Relaxed structures: amorphous Ti60Nb20Zr20 oxide

A learned potential made each cell by melting and quenching, and DFT then relaxed it at 0 K.

A cell of the glass, with its volume free (Nb6O67Ti19Zr7), relaxed in r2SCAN+rVV10:
99
Lattice="10.5024 0 0 0 10.5024 0 0 0 10.5024" pbc="T T T"
O 9.876 0.97 0.073
Ti 2.778 2.823 0.259
Ti 4.582 6.904 0.256
Zr 9.056 2.78 0.367
O 9.372 8.613 0.375
O 0.335 3.901 0.506
Zr 7.251 9.236 0.625
O 7.696 4.837 0.663
Ti 3.889 9.761 0.732
O 5.658 0.026 0.942
O 0.648 6.455 0.864
O 1.842 9.618 0.973
O 4.62 2.929 1.063
O 1.584 1.654 1.207
O 7.198 2.215 1.214
O 6.851 7.437 1.424
Zr 0.498 8.203 1.723
O 4.883 5.722 1.751
O 4.076 8.146 1.765
O 2.522 3.885 1.904
Nb 6.998 5.704 2.15
O 3.638 0.429 2.268
O 9.318 2.939 2.42
O 8.019 9.973 2.364
Ti 0.662 3.477 2.505
Ti 4.241 3.941 2.565
O 0.145 10.169 2.713
Ti 1.705 0.612 2.863
Ti 7.465 2.421 3.136
O 6.238 4.057 3.066
O 1.967 7.672 3.287
O 9.749 7.909 3.281
O 0.517 4.906 3.538
Nb 3.79 7.015 3.454
O 6.145 1.389 3.622
O 8.219 5.743 3.556
O 1.166 2.126 3.662
Ti 9.105 9.794 3.734
O 3.915 2.613 3.885
O 3.508 5.266 3.86
Ti 4.457 0.637 3.994
O 5.329 9.523 4.034
O 5.898 6.726 4.071
O 2.587 10.261 4.309
O 8.788 1.059 4.419
Zr 10.186 6.363 4.513
O 7.825 3.367 4.868
O 7.896 8.74 4.888
O 3.778 7.84 5.136
Nb 6.174 8.364 5.214
Ti 1.976 8.67 5.234
O 0.181 9.636 5.345
Zr 6.984 5.188 5.379
O 1.036 7.189 5.731
Nb 3.794 3.169 5.766
O 4.178 1.151 5.892
Ti 8.594 2.05 5.917
O 2.067 3.882 5.924
O 5.184 4.318 5.871
O 9.017 5.768 6.044
O 7.024 1.32 6.576
O 10.005 3.231 6.574
O 6.38 6.846 6.633
O 1.324 1.237 6.851
O 6.054 9.286 6.954
O 2.314 9.367 6.966
Ti 0.15 10.261 7.034
O 7.37 4.47 7.333
O 9.244 0.983 7.45
Ti 1.325 3.013 7.39
O 8.968 9.154 7.383
Ti 9.359 4.712 7.61
O 3.382 2.742 7.656
Nb 7.463 0.032 7.886
Zr 3.483 0.716 7.902
O 4.009 7.595 7.869
Ti 5.774 7.716 8.179
O 0.602 4.526 8.366
O 5.478 0.662 8.527
Ti 2.386 8.165 8.535
O 0.88 7.035 8.728
O 8.747 6.112 8.822
O 0.571 9.584 8.826
Zr 9.482 7.978 8.965
O 8.716 3.572 9.078
O 7.366 8.61 9.095
O 1.642 1.863 9.203
Ti 7.105 4.756 9.152
O 6.041 3.308 9.385
O 5.82 6.159 9.394
O 3.075 9.692 9.377
O 7.554 0.676 9.699
O 2.771 4.389 9.853
Ti 1.271 5.438 9.979
O 3.829 1.306 10.094
O 2.922 6.929 10.111
O 5.164 8.538 10.124
Ti 0.987 0.456 10.232
Nb 5.776 1.687 10.298

A cell of the glass, with its volume free (Nb6O65Ti19Zr6), relaxed in r2SCAN+rVV10:
96
Lattice="10.4007 0 0 0 10.4007 0 0 0 10.4007" pbc="T T T"
Ti 4.953 4.464 0.067
O 5.477 7.126 0.108
Zr 9.65 8.681 0.131
O 0.955 9.833 0.102
O 3.259 0.466 0.22
O 10.023 2.145 0.313
O 0.594 6.845 0.362
O 6.061 0.25 0.611
O 3.401 5.28 0.557
O 4.935 2.734 1.012
Nb 6.948 6.526 0.981
O 7.686 2.775 1.202
O 8.925 0.01 1.315
Ti 9.586 3.706 1.384
O 8.245 7.927 1.543
O 0.869 4.263 1.634
Zr 2.242 9.186 1.573
O 5.86 4.891 1.751
O 8.726 5.454 1.919
Ti 2.18 5.552 1.935
O 0.168 8.668 2.231
O 2.689 7.344 2.398
Ti 5.799 10.164 2.381
Nb 6.3 3.181 2.534
Ti 10.111 0.395 2.701
O 6.148 7.072 2.669
O 3.987 9.894 2.73
O 1.577 0.409 2.76
O 9.684 2.337 2.876
Nb 9.484 7.036 2.867
O 6.189 1.286 3.117
O 0.72 6.234 3.327
O 3.042 4.976 3.446
O 7.577 3.638 3.74
O 6.67 9.282 3.774
O 4.915 3.327 4.008
O 9.359 10.195 4.176
Ti 2.98 0.066 4.255
O 8.47 7.347 4.31
Zr 2.351 6.935 4.514
Nb 6.16 7.346 4.507
Ti 9.054 2.873 4.571
O 2.056 8.962 4.557
O 2.65 1.945 4.823
O 4.342 7.347 4.785
Nb 3.488 3.77 5.005
O 9.508 4.589 5.009
O 0.139 1.816 5.221
O 6.486 5.645 5.245
Zr 7.711 10.106 5.357
O 1.835 4.989 5.532
O 4.335 10.295 5.463
O 7.972 1.785 5.646
O 0.706 7.165 5.893
O 6.488 8.506 6.15
O 4.169 5.047 6.322
Ti 0.197 5.201 6.25
Nb 1.384 1.877 6.522
O 5.714 3.145 6.738
Ti 0.343 8.792 6.668
O 8.922 9.066 6.725
O 1.523 10.322 6.689
O 2.903 3.055 6.895
Ti 6.056 4.997 6.879
O 6.629 0.341 7.098
O 0.269 3.452 7.142
Ti 4.936 9.804 7.113
Ti 7.11 2.211 7.417
O 7.745 4.136 7.533
O 7.169 6.499 7.614
O 3.501 8.564 7.635
O 10.007 5.958 7.916
Ti 3.247 4.435 8.146
Ti 7.448 8.33 8.078
O 4.103 0.593 8.257
O 2.511 6.267 8.448
O 0.611 8.537 8.395
O 1.276 1.489 8.538
O 8.845 1.96 8.477
O 4.863 5.473 8.624
O 5.746 8.613 8.579
Ti 8.253 5.392 8.788
Zr 2.279 9.978 8.877
Ti 4.124 7.404 9.023
O 6.398 1.914 9.136
Ti 0.058 2.803 9.058
O 1.613 4.12 9.17
O 4.085 3.208 9.257
Ti 0.879 5.851 9.291
O 8.318 9.661 9.288
O 8.263 7.183 9.627
O 9.622 4.483 9.882
Ti 4.675 1.425 10.03
O 6.942 4.975 10.046
Zr 8.019 1.166 10.243
O 3.12 8.364 10.158

A cell of the glass, with its volume free (Nb6O65Ti19Zr6), relaxed in r2SCAN+rVV10:
96
Lattice="10.3753 0 0 0 10.3753 0 0 0 10.3753" pbc="T T T"
Ti 3.349 4.222 0.041
O 6.974 5.315 0.146
O 7.701 7.777 0.134
O 2.84 8.443 0.243
Ti 7.486 3.363 0.385
O 6.034 2.065 0.484
O 8.713 1.978 0.768
O 10.058 6.834 0.93
Ti 5.325 0.358 1.039
O 7.109 10.006 0.967
Nb 0.002 2.712 1.053
O 5.047 8.726 1.133
O 4.154 5.304 1.33
O 1.987 3.726 1.544
Ti 6.663 8.113 1.663
O 0.985 8.963 1.909
O 3.52 0.346 2.001
O 0.936 1.362 2.05
O 7.082 3.851 2.235
O 2.136 6.719 2.249
Zr 3.223 8.599 2.229
Ti 2.916 2.107 2.398
O 9.787 3.876 2.384
O 4.413 3.087 2.455
O 6.267 6.511 2.483
Ti 5.462 4.746 2.612
O 5.905 0.66 2.894
Ti 2.428 5.052 2.911
Zr 0.12 6.904 2.938
O 8.993 0.346 3.046
Ti 0.311 10.18 3.172
O 7.516 8.551 3.316
O 4.799 8.471 3.57
O 8.695 6.02 3.674
Nb 7.302 0.283 3.941
Zr 8.481 3.949 3.914
O 0.991 5.312 3.907
O 3.963 5.363 3.91
O 2.406 2.602 4.075
O 10.319 8.469 4.156
O 2.548 8.706 4.286
O 7.168 2.294 4.41
Ti 7.167 6.926 4.355
O 6.406 4.954 4.457
O 0.943 0.258 4.847
O 9.796 2.542 4.842
O 3.856 0.544 5.234
O 6.232 9.734 5.246
Nb 4.333 9.032 5.31
O 4.503 3.348 5.473
O 5.274 7.138 5.625
Ti 3.119 2.054 5.72
Ti 1.246 8.722 5.703
O 8.31 0.343 5.822
Nb 4.495 5.438 5.789
O 8.084 7.362 5.824
Ti 6.373 3.158 5.852
Nb 10.005 1.276 6.114
O 8.097 4.022 6.139
O 0.564 7.096 6.349
O 2.877 5.539 6.643
O 2.901 8.687 6.699
O 6.183 1.717 6.881
O 1.493 1.783 6.859
O 10.288 9.442 6.871
O 5.766 4.757 7.045
Ti 9.317 7.812 7.143
Ti 6.872 10.159 7.11
O 5.182 9.398 7.323
O 9.364 2.158 7.623
O 0.05 4.732 7.59
O 3.71 2.059 7.664
Ti 8.831 3.949 7.836
Ti 1.457 5.897 7.846
O 7.911 8.839 7.984
O 7.94 5.808 8.286
O 2.004 7.456 8.652
Zr 3.783 8.644 8.749
O 7.096 0.576 8.812
Nb 2.131 1.559 8.759
Ti 6.071 5.505 8.826
O 5.023 6.964 8.822
O 9.936 7.156 8.834
Zr 5.407 2.034 8.879
O 7.197 3.308 8.885
O 1.983 10.139 8.967
O 4.86 4.103 9.347
O 2.17 4.918 9.285
O 4.661 0.134 9.668
O 0.744 2.409 9.657
Ti 8.045 9.617 9.785
Ti 8.717 6.111 10.045
O 9.781 9.788 10.028
O 3.319 2.295 10.187
O 9.259 4.306 10.169
Zr 0.825 8.351 10.185

A cell of the glass, with its volume free (Nb8O70Ti19Zr6), relaxed in r2SCAN+rVV10:
103
Lattice="10.6491 0 0 0 10.6491 0 0 0 10.6491" pbc="T T T"
Ti 1.636 4.477 0.186
O 2.996 1.498 0.403
O 7.025 7.226 0.382
O 0.338 3.373 0.544
Ti 1.993 0.077 0.557
Ti 4.157 2.94 0.559
O 0.172 8.517 0.709
O 0.944 6.097 0.946
O 8.648 1.132 1.231
Ti 9.824 10.171 1.205
Zr 9.075 3.17 1.341
O 3.162 4.302 1.528
O 6.417 10.361 1.588
O 4.494 7.99 1.733
Nb 4.113 6.096 1.915
O 0.766 0.375 2.023
O 8.292 4.94 2.115
Nb 7.556 6.824 2.07
O 4.838 2.506 2.295
O 9.289 7.423 2.297
Ti 0.459 7.144 2.393
O 5.839 5.608 2.49
O 7.386 2.691 2.766
O 1.661 8.47 2.813
Ti 5.273 9.236 2.83
O 3.525 10.469 2.783
O 8.965 9.957 2.909
Ti 7.555 0.843 2.977
O 10.259 2.829 3.004
O 6.73 8.2 3.091
O 2.992 6.288 3.303
O 2.4 2.224 3.386
Ti 0.721 1.635 3.584
Nb 4.15 1.528 3.675
O 5.883 0.452 3.847
Nb 7.256 4.348 3.889
O 0.472 6.196 3.92
Nb 2.329 9.556 4.195
O 7.839 6.25 4.352
O 4.359 8.731 4.428
O 0.577 10.361 4.443
O 8.62 1.161 4.477
Ti 9.344 9.949 4.817
O 5.751 4.377 4.911
O 8.484 3.736 5.032
Ti 1.956 6.274 4.987
O 3.063 0.323 5.389
O 4.433 2.32 5.423
O 9.792 8.253 5.4
O 7.581 9.348 5.375
O 0.646 1.929 5.499
O 2.193 4.549 5.454
O 2.13 8.249 5.532
O 3.975 6.331 5.669
Nb 8.113 7.398 5.813
Zr 9.417 2.336 6.193
Zr 4.129 4.274 6.187
Ti 4.604 7.966 6.161
O 9.081 0.231 6.621
O 6.275 7.329 6.571
Ti 4.48 0.788 6.736
O 5.399 9.813 6.657
O 1.14 6.469 6.771
O 10.362 4.093 7.006
Ti 1.58 1.311 7.109
Ti 7.182 10.332 7.073
O 6.19 1.386 7.338
O 2.32 3.03 7.292
O 8.657 6.358 7.253
O 1.057 10.048 7.349
Ti 1.422 4.653 7.438
Ti 1.507 8.227 7.497
O 8.118 3.088 7.606
O 3.472 8.388 7.7
O 5.198 3.687 7.902
O 3.286 5.322 7.858
O 7.944 8.884 7.93
O 3.276 0.808 7.98
O 0.027 1.623 8
O 10.466 8.317 8.536
Zr 9.158 4.722 8.587
Zr 9.864 10.326 8.586
O 7.075 5.123 8.777
O 7.925 0.682 8.855
Nb 6.7 2.868 8.877
O 5.182 6.854 8.965
Zr 7.205 7.147 8.957
O 0.672 5.118 9.172
Ti 4.515 5.082 9.188
O 1.927 7.496 9.248
Ti 3.704 8.006 9.603
O 5.795 9.28 9.59
O 3.071 3.779 9.825
O 9.164 6.431 9.831
Ti 0.18 7.227 10.038
O 5.901 1.571 10.14
O 8.339 3.376 10.077
O 0.38 0.158 10.232
O 5.52 3.969 10.434
Nb 6.848 10.505 10.382
O 8.638 9.602 10.487
O 3.605 6.271 10.632
O 3.085 9.421 10.567

A cell of the glass, with its volume free (Nb6O69Ti20Zr7), relaxed in r2SCAN+rVV10:
102
Lattice="10.9367 0 0 0 10.9367 0 0 0 10.9367" pbc="T T T"
Ti 9.622 4.651 0.156
Ti 4.032 7.225 0.159
O 9.546 2.681 0.339
Zr 0.665 1.978 0.458
O 10.27 6.346 0.472
O 2.116 6.849 0.59
O 8.096 9.158 0.611
O 5.222 0.128 0.715
O 10.475 0.275 0.768
O 0.701 3.959 1.027
O 5.876 4.395 1.04
O 5.408 8.034 1.142
Ti 2.258 4.934 1.17
O 10.847 8.933 1.303
O 2.836 9.912 1.449
O 7.488 1.597 1.466
Ti 0.403 7.213 1.55
O 7.618 6.588 1.569
O 4.02 5.917 1.903
Nb 7.005 8.401 1.941
O 9.001 4.342 2.118
Nb 5.96 0.809 2.335
O 1.506 1.25 2.272
O 4.878 2.429 2.29
O 2.945 3.869 2.575
Ti 5.064 4.297 2.664
Zr 10.935 10.573 2.687
Ti 8.487 2.635 2.857
O 1.476 6.122 2.861
O 6.341 9.969 2.89
O 9.965 1.63 3.027
O 10.101 6.79 3.017
Ti 2.949 2.129 3.118
Ti 8.184 5.788 3.061
Ti 3.122 9.64 3.348
O 9.189 9.685 3.258
O 3.982 0.43 3.407
O 6.809 4.537 3.523
O 4.033 8.112 3.531
O 1.306 9.141 3.494
Ti 3.3 6.469 3.628
O 7.508 7.641 3.766
O 7.151 1.443 3.928
O 4.447 5.307 4.356
O 0.359 4.278 4.549
Nb 0.195 6.07 4.545
O 8.923 3.256 4.588
Ti 8.823 8.657 4.644
O 1.938 1.999 4.666
O 4.287 2.759 4.684
O 0.197 0.085 4.803
O 9.057 5.837 4.938
Zr 10.754 2.192 4.979
O 2.06 6.75 5.095
O 2.797 9.965 5.184
O 10.565 8.17 5.316
Ti 0.972 9.554 5.563
O 5.428 0.158 5.703
Zr 3.565 0.966 5.664
O 7.929 9.849 5.672
Nb 7.182 0.69 5.804
Nb 8.027 4.43 5.956
O 9.146 1.239 6.112
Zr 4.936 4.064 6.091
O 6.741 2.875 6.248
O 6.515 5.42 6.267
O 0.549 5.753 6.835
O 0.133 2.59 6.976
O 3.582 5.371 6.959
Ti 2.165 6.592 7.045
O 2.164 0.586 7.062
O 1.794 8.444 7.113
O 4.151 2.298 7.2
O 9.213 4.527 7.32
O 10.874 10.204 7.347
O 6.923 0.825 7.763
Ti 0.102 4.233 7.889
Zr 9.881 1.066 7.993
Ti 5.628 1.918 8.444
O 2.077 3.718 8.395
Ti 0.961 9.298 8.531
Zr 2.458 1.659 8.649
O 5.191 3.981 8.594
O 8.769 2.488 8.832
Ti 3.447 4.93 8.947
O 2.446 6.474 8.874
O 4.393 0.79 9.172
O 0.462 1.627 9.347
O 2.016 10.382 9.461
O 10.657 4.528 9.567
O 10.55 8.705 9.6
O 8.919 0.126 9.707
O 4.93 6.049 10.031
O 6.464 2.49 10.062
O 3.897 8.775 10.145
Ti 6.217 4.486 10.247
O 7.972 4.853 10.277
Ti 8.226 1.791 10.359
O 3.129 4.3 10.695
O 2.597 1.425 10.834
Ti 9.687 9.697 10.837
Nb 3.568 10.554 10.803

A cell of the glass, with its volume free (Nb6O67Ti19Zr7), relaxed in r2SCAN+rVV10:
99
Lattice="10.6188 0 0 0 10.6188 0 0 0 10.6188" pbc="T T T"
O 8.693 10.313 0.087
O 10.275 4.043 0.184
O 4.868 3.679 0.331
O 2.947 7.828 0.281
O 10.613 6.811 0.422
O 6.187 9.856 0.798
O 7.274 3.761 0.897
Ti 1.058 5.429 0.857
O 2.312 2.563 0.981
O 3.325 0.041 1.083
O 8.021 7.605 1.101
Nb 4.118 6.891 1.422
O 10.485 1.581 1.644
Ti 9.148 0.314 1.762
Zr 9.104 3.405 1.813
O 8.058 1.605 2.093
O 2.579 5.831 2.126
Zr 1.853 1.041 2.192
Ti 5.509 3.46 2.169
O 5.43 1.723 2.256
Zr 4.986 10.354 2.349
O 4.432 8.295 2.476
O 1.168 9.626 2.516
O 0.466 4.635 2.555
O 5.49 5.686 2.563
O 8.601 5.447 2.753
Ti 8.522 7.553 2.8
O 9.113 9.407 2.913
O 3.928 3.759 3.063
Ti 2.342 4.437 3.499
O 3.369 0.451 3.629
O 6.412 9.774 3.622
O 6.803 3.735 3.734
O 1.875 2.499 3.781
O 9.44 3.118 3.824
O 10.196 7.232 3.788
Ti 0.176 9.306 3.88
Ti 6.52 5.638 4.029
O 7.242 7.321 4.018
Ti 9.896 5.419 4.117
O 0.151 0.57 4.307
Ti 0.211 2.281 4.884
O 2.787 5.329 5.033
O 7.218 1.345 5.086
O 0.549 4.399 5.08
Nb 7.955 2.973 5.215
Nb 3.381 1.404 5.28
Ti 6.758 10.187 5.262
O 8.546 5.088 5.423
O 1.194 8.864 5.4
O 5.425 5.597 5.548
O 3.806 8.068 5.565
O 4.931 0.219 5.724
O 4.475 2.824 5.698
O 8.501 9.561 5.692
O 1.708 2.38 6.215
O 9.543 2.391 6.2
Ti 3.901 6.423 6.176
O 9.772 7.531 6.593
O 2.756 0.302 6.708
O 7.011 3.659 6.72
O 6.327 9.045 6.752
Zr 1.497 4.652 6.869
O 1.726 6.637 7.07
Nb 0.812 8.332 7.098
Zr 4.247 9.351 7.067
Ti 5.087 3.813 7.187
O 7.377 6.713 7.251
Nb 8.224 8.557 7.272
O 3.543 4.777 7.429
Ti 8.171 5.086 7.571
O 0.364 10.326 7.567
O 10.105 4.768 7.703
Ti 1.423 1.301 7.85
O 4.669 7.243 7.85
O 2.463 8.866 8.167
O 8.157 10.346 8.267
O 1.424 3.278 8.471
O 4.811 2.739 8.561
O 6.179 4.89 8.617
O 9.814 8.449 8.798
O 8.263 3.467 8.926
Ti 6.038 6.769 8.931
O 10.341 1.6 8.998
O 4.847 9.947 9.04
Ti 10.071 3.439 9.079
O 2.588 1.133 9.183
O 7.206 8.281 9.225
Ti 9.944 10.398 9.265
O 8.42 5.957 9.382
Nb 6.638 10.265 9.698
O 6.655 1.515 9.855
Zr 3.092 3.15 9.932
Ti 6.483 3.339 9.893
Zr 2.704 9.622 10.068
O 2.239 4.999 10.214
Ti 9.031 7.351 10.216
O 0.767 10.023 10.345
O 5.364 6.681 10.6
